Relaxed structures: P21/m HfTe3(001) on R-3m GaGeTe(0001)

6 cells of HfTe3(001) on 10 of GaGeTe(0001), with [1-10] along [10-10]; the film is strained by +4.7% and −2.3% in the plane and −1.2% along its normal. The learned potential PET-MAD placed the film on the substrate, for up to three pairs of terminations. DFT then relaxed up to 6 Å on each side of the interface, with the rest of the substrate held and the rest of the film rigid, and the same atoms of each slab alone.

The interface (40 Ga, 40 Ge, 24 Hf and 112 Te atoms), relaxed in r2SCAN+rVV10:
216
Lattice="0 7.0215 0 -20.2693 0 0 0 0 53.76" pbc="T T F"
Te -20.262 0.002 6.786
Te -16.208 0.002 6.786
Te -12.154 0.002 6.786
Te -8.1 0.002 6.786
Te -4.046 0.002 6.786
Te -18.235 3.513 6.786
Te -14.181 3.513 6.786
Te -10.127 3.513 6.786
Te -6.073 3.513 6.786
Te -2.019 3.513 6.786
Ga -18.236 1.173 8.043
Ga -14.182 1.173 8.043
Ga -10.128 1.173 8.043
Ga -6.074 1.173 8.043
Ga -2.021 1.173 8.043
Ga -20.263 4.684 8.043
Ga -16.209 4.684 8.043
Ga -12.155 4.684 8.043
Ga -8.101 4.684 8.043
Ga -4.047 4.684 8.043
Ge -18.241 1.17 10.466
Ge -14.188 1.17 10.466
Ge -10.134 1.17 10.466
Ge -6.08 1.17 10.466
Ge -2.026 1.17 10.466
Ge -16.215 4.681 10.466
Ge -12.161 4.681 10.466
Ge -8.107 4.681 10.466
Ge -4.053 4.681 10.466
Ge 0.001 4.681 10.466
Ge -16.215 2.341 11.278
Ge -12.162 2.341 11.278
Ge -8.108 2.341 11.278
Ge -4.054 2.341 11.278
Ge 0 2.341 11.278
Ge -18.242 5.851 11.278
Ge -14.188 5.851 11.278
Ge -10.135 5.851 11.278
Ge -6.081 5.851 11.278
Ge -2.027 5.851 11.278
Ga -16.215 2.341 13.702
Ga -12.162 2.341 13.702
Ga -8.108 2.341 13.702
Ga -4.054 2.341 13.702
Ga 0 2.341 13.702
Ga -18.242 5.851 13.702
Ga -14.188 5.851 13.702
Ga -10.135 5.851 13.702
Ga -6.081 5.851 13.702
Ga -2.027 5.851 13.702
Te -16.215 0 14.962
Te -12.162 0 14.962
Te -8.108 0 14.962
Te -4.054 0 14.962
Te 0 0 14.962
Te -18.242 3.511 14.962
Te -14.188 3.511 14.962
Te -10.135 3.511 14.962
Te -6.081 3.511 14.962
Te -2.027 3.511 14.962
Te -16.215 2.341 18.528
Te -12.162 2.341 18.528
Te -8.108 2.341 18.528
Te -4.054 2.341 18.528
Te 0 2.341 18.528
Te -18.242 5.851 18.528
Te -14.188 5.851 18.528
Te -10.135 5.851 18.528
Te -6.081 5.851 18.528
Te -2.027 5.851 18.528
Ga -16.215 0 19.788
Ga -12.162 0 19.788
Ga -8.108 0 19.788
Ga -4.054 0 19.788
Ga 0 0 19.788
Ga -18.242 3.511 19.788
Ga -14.188 3.511 19.788
Ga -10.135 3.511 19.788
Ga -6.081 3.511 19.788
Ga -2.027 3.511 19.788
Ge -16.215 0 22.212
Ge -12.162 0 22.212
Ge -8.108 0 22.212
Ge -4.054 0 22.212
Ge 0 0 22.212
Ge -18.242 3.511 22.212
Ge -14.188 3.511 22.212
Ge -10.135 3.511 22.212
Ge -6.081 3.511 22.212
Ge -2.027 3.511 22.212
Ge -18.242 1.164 23.021
Ge -14.188 1.166 23.011
Ge -10.136 1.165 22.993
Ge -6.081 1.163 22.989
Ge -2.026 1.162 23.007
Ge -16.215 4.677 23.017
Ge -12.162 4.676 22.997
Ge -8.108 4.674 22.986
Ge -4.055 4.673 23.005
Ge 0.001 4.675 23.02
Ga -2.029 1.146 25.436
Ga -14.186 1.182 25.443
Ga -10.14 1.177 25.413
Ga -6.087 1.155 25.407
Ga -12.162 4.69 25.42
Ga -8.111 4.675 25.402
Ga -4.06 4.659 25.432
Ga -18.241 1.164 25.462
Ga -16.213 4.688 25.453
Ga -0.001 4.669 25.458
Te -8.105 2.335 26.646
Te -16.208 2.346 26.713
Te -4.068 2.306 26.674
Te -0.016 2.318 26.712
Te -12.148 2.357 26.681
Te -18.243 5.841 26.728
Te -6.097 5.838 26.661
Te -2.048 5.826 26.7
Te -14.169 5.859 26.696
Te -10.123 5.853 26.653
Te -12.19 0.948 30.442
Te -17.336 1.012 30.418
Te -7.184 1.021 30.406
Te -2.038 0.97 30.41
Te -18.91 3.324 30.437
Te -8.793 3.313 30.447
Te -13.942 3.363 30.403
Te -0.418 5.708 30.439
Te -3.782 3.385 30.461
Te -15.572 5.639 30.465
Te -10.575 5.686 30.513
Te -5.41 5.661 30.515
Hf -19.811 1 32.066
Hf -9.68 0.994 32.08
Hf -16.433 3.321 32.074
Hf -6.293 3.33 32.085
Hf -13.071 5.666 32.091
Hf -2.905 5.686 32.093
Te -14.748 0.995 33.254
Te -4.606 1.002 33.26
Te -11.373 3.33 33.26
Te -1.228 3.338 33.255
Te -18.124 5.678 33.256
Te -7.988 5.679 33.261
Te -18.125 2.161 34.222
Te -7.988 2.16 34.224
Te -14.754 4.493 34.229
Te -4.605 4.503 34.233
Te -11.372 6.845 34.23
Te -1.221 6.853 34.227
Hf -13.053 2.167 35.403
Hf -2.919 2.167 35.403
Hf -19.81 4.507 35.403
Hf -9.675 4.507 35.403
Hf -16.431 6.848 35.403
Hf -6.297 6.848 35.403
Te -10.532 2.204 37
Te -0.397 2.204 37
Te -17.288 4.544 37
Te -7.153 4.544 37
Te -13.91 6.885 37
Te -3.775 6.885 37
Te -15.563 2.102 37.064
Te -5.429 2.102 37.064
Te -12.185 4.442 37.064
Te -2.05 4.442 37.064
Te -18.942 6.783 37.064
Te -8.807 6.783 37.064
Te -12.994 2.082 40.437
Te -2.86 2.082 40.437
Te -18.117 2.173 40.365
Te -7.983 2.173 40.365
Te -19.751 4.422 40.437
Te -9.616 4.422 40.437
Te -14.739 4.514 40.365
Te -4.605 4.514 40.365
Te -16.373 6.763 40.437
Te -6.238 6.763 40.437
Te -11.361 6.854 40.365
Te -1.226 6.854 40.365
Hf -10.476 2.114 42.03
Hf -0.342 2.114 42.03
Hf -17.233 4.454 42.03
Hf -7.098 4.454 42.03
Hf -13.855 6.795 42.03
Hf -3.72 6.795 42.03
Te -15.55 2.115 43.203
Te -5.416 2.115 43.203
Te -12.172 4.456 43.203
Te -2.038 4.456 43.203
Te -18.929 6.796 43.203
Te -8.794 6.796 43.203
Te -12.162 0.935 44.169
Te -2.027 0.935 44.169
Te -18.918 3.276 44.169
Te -8.784 3.276 44.169
Te -15.54 5.616 44.169
Te -5.405 5.616 44.169
Hf -17.238 0.945 45.357
Hf -7.103 0.945 45.357
Hf -13.86 3.285 45.357
Hf -3.725 3.285 45.357
Hf -10.481 5.625 45.357
Hf -0.347 5.625 45.357
Te -14.734 0.958 46.948
Te -4.599 0.958 46.948
Te -11.356 3.299 46.948
Te -1.221 3.299 46.948
Te -18.112 5.639 46.948
Te -7.977 5.639 46.948
Te -19.731 0.919 46.984
Te -9.596 0.919 46.984
Te -16.353 3.26 46.984
Te -6.218 3.26 46.984
Te -12.975 5.6 46.984
Te -2.84 5.6 46.984

The strained slab of P21/m HfTe3(001) alone (24 Hf and 72 Te atoms), relaxed in r2SCAN+rVV10:
96
Lattice="0 7.0215 0 -20.2693 0 0 0 0 30.24" pbc="T T F"
Te -17.325 1.029 6.825
Te -7.191 1.029 6.825
Te -13.947 3.37 6.825
Te -3.813 3.37 6.825
Te -10.569 5.71 6.825
Te -0.434 5.71 6.824
Te -12.174 0.967 6.855
Te -2.039 0.967 6.856
Te -18.93 3.307 6.856
Te -8.795 3.307 6.856
Te -15.552 5.648 6.856
Te -5.417 5.648 6.856
Hf -19.812 0.991 8.482
Hf -9.677 0.991 8.482
Hf -16.433 3.331 8.482
Hf -6.299 3.331 8.482
Hf -13.055 5.672 8.482
Hf -2.921 5.672 8.482
Te -14.747 0.995 9.659
Te -4.612 0.995 9.659
Te -11.368 3.335 9.659
Te -1.234 3.335 9.659
Te -18.125 5.676 9.659
Te -7.99 5.676 9.659
Te -18.123 2.16 10.629
Te -7.989 2.16 10.629
Te -14.745 4.501 10.629
Te -4.61 4.501 10.629
Te -11.367 6.841 10.629
Te -1.232 6.841 10.629
Hf -13.055 2.165 11.805
Hf -2.921 2.165 11.805
Hf -19.812 4.506 11.805
Hf -9.677 4.506 11.805
Hf -16.434 6.846 11.805
Hf -6.299 6.846 11.805
Te -10.534 2.202 13.401
Te -0.399 2.202 13.401
Te -17.29 4.542 13.401
Te -7.156 4.542 13.401
Te -13.912 6.883 13.401
Te -3.777 6.883 13.401
Te -15.566 2.1 13.466
Te -5.431 2.1 13.466
Te -12.187 4.44 13.466
Te -2.053 4.44 13.466
Te -18.944 6.781 13.466
Te -8.809 6.781 13.466
Te -12.997 2.08 16.838
Te -2.862 2.08 16.838
Te -18.12 2.171 16.766
Te -7.985 2.171 16.766
Te -19.753 4.42 16.838
Te -9.618 4.42 16.838
Te -14.742 4.512 16.766
Te -4.607 4.512 16.766
Te -16.375 6.761 16.838
Te -6.24 6.761 16.838
Te -11.363 6.853 16.766
Te -1.229 6.853 16.766
Hf -10.479 2.112 18.431
Hf -0.344 2.112 18.431
Hf -17.235 4.452 18.431
Hf -7.1 4.452 18.431
Hf -13.857 6.793 18.431
Hf -3.722 6.793 18.431
Te -15.553 2.113 19.604
Te -5.418 2.113 19.604
Te -12.174 4.454 19.604
Te -2.04 4.454 19.604
Te -18.931 6.794 19.604
Te -8.796 6.794 19.604
Te -12.164 0.934 20.57
Te -2.029 0.934 20.57
Te -18.92 3.274 20.57
Te -8.786 3.274 20.57
Te -15.542 5.615 20.57
Te -5.408 5.615 20.57
Hf -17.24 0.943 21.758
Hf -7.105 0.943 21.758
Hf -13.862 3.283 21.758
Hf -3.727 3.283 21.758
Hf -10.484 5.624 21.758
Hf -0.349 5.624 21.758
Te -14.736 0.956 23.349
Te -4.601 0.956 23.349
Te -11.358 3.297 23.349
Te -1.223 3.297 23.349
Te -18.114 5.637 23.349
Te -7.98 5.637 23.349
Te -19.733 0.917 23.385
Te -9.599 0.917 23.385
Te -16.355 3.258 23.385
Te -6.22 3.258 23.385
Te -12.977 5.598 23.385
Te -2.842 5.598 23.385
